Relaxed surfaces of NaTe6Ca4Ag2 (P-3m1)

Miller indices refer to the conventional cell with roughly a = 4.5 Å, c = 22.7 Å. A slab's termination, or an adsorbate's site, needn't be the most stable one. Unless it was free, the lattice is the bulk crystal's, which may come from another functional.

A (01-13) slab (6 Ag, 12 Ca, 3 Na and 18 Te atoms), relaxed in r2SCAN with the first 13 atoms held:
39
Lattice="4.4892 0 0 -2.2446 25.7796 0 0 0 24.9848" pbc="T T F"
Te 0 14.444 10.977
Ca 2.245 16.78 11.245
Te 0 18.927 11.609
Ca 2.245 21.264 11.877
Te 0 23.422 12.235
Ag 0 11.911 12.262
Na 0 0 12.492
Te 2.245 2.358 12.749
Ag 2.245 13.869 12.722
Ca 0 4.516 13.108
Te 2.245 6.853 13.375
Ca 0 9 13.739
Te 2.245 11.335 14.008
Te 2.245 12.656 7.404
Ca 0 15.055 7.88
Te 2.245 17.206 8.061
Ca 0 19.49 8.537
Te 2.245 21.622 8.726
Ag 0 12.24 9.1
Na 0 24.013 9.142
Te 0 0.649 9.275
Ag 2.245 10.626 9.348
Ca 2.245 2.797 9.716
Te 0 5.085 9.816
Ca 2.245 7.117 10.306
Te 0 9.489 10.493
Te 2.245 16.291 14.492
Ca 0 18.663 14.679
Te 2.245 20.694 15.169
Ca 0 22.982 15.269
Ag 0 15.154 15.637
Te 2.245 25.13 15.71
Na 2.245 1.767 15.842
Ag 2.245 13.539 15.885
Te 0 4.158 16.258
Ca 2.245 6.29 16.448
Te 0 8.574 16.924
Ca 2.245 10.725 17.105
Te 0 13.123 17.581

A (01-14) slab (8 Ag, 16 Ca, 4 Na and 24 Te atoms), relaxed in r2SCAN with the first 15 atoms held:
52
Lattice="4.4892 0 0 0 27.7559 0 0 0 28.1272" pbc="T T F"
Ag 0 11.789 12.348
Ag 2.245 13.789 12.559
Te 2.245 2.371 14.024
Te 2.245 16.32 13.976
Ca 0 18.671 13.951
Te 2.245 20.847 14.044
Ca 0 23.198 14.017
Na 0 0 14.064
Ca 0 4.558 14.11
Te 2.245 6.909 14.084
Te 2.245 25.385 14.103
Ca 0 9.085 14.177
Te 2.245 11.436 14.151
Ag 2.245 13.967 15.568
Ag 0 15.967 15.78
Te 2.245 11.906 7.47
Te 2.245 16.461 7.5
Te 2.245 20.841 7.507
Ca 0 14.317 7.63
Ca 0 18.745 7.707
Na 0 22.775 7.88
Ag 0 11.732 9.233
Ag 2.245 10.136 9.629
Ca 2.245 16.502 10.701
Ca 2.245 21.08 10.724
Te 0 0.278 10.755
Te 0 4.719 10.771
Te 0 14.179 10.795
Te 0 18.698 10.838
Ca 2.245 2.446 10.945
Te 0 9.163 10.903
Te 0 23.297 10.86
Ca 2.245 6.794 11.016
Na 2.245 25.716 11.041
Ca 2.245 20.943 17.116
Na 2.245 2.059 17.199
Te 0 4.428 17.247
Te 0 18.573 17.233
Ca 2.245 25.282 17.173
Te 0 9.043 17.268
Te 0 13.555 17.325
Te 0 27.453 17.31
Ca 2.245 6.641 17.363
Ca 2.245 11.227 17.416
Te 0 23.016 17.351
Ag 2.245 17.578 18.495
Ag 0 15.984 18.898
Ca 0 8.929 20.392
Te 2.245 6.767 20.469
Ca 0 13.379 20.492
Te 2.245 11.227 20.611
Te 2.245 15.791 20.651
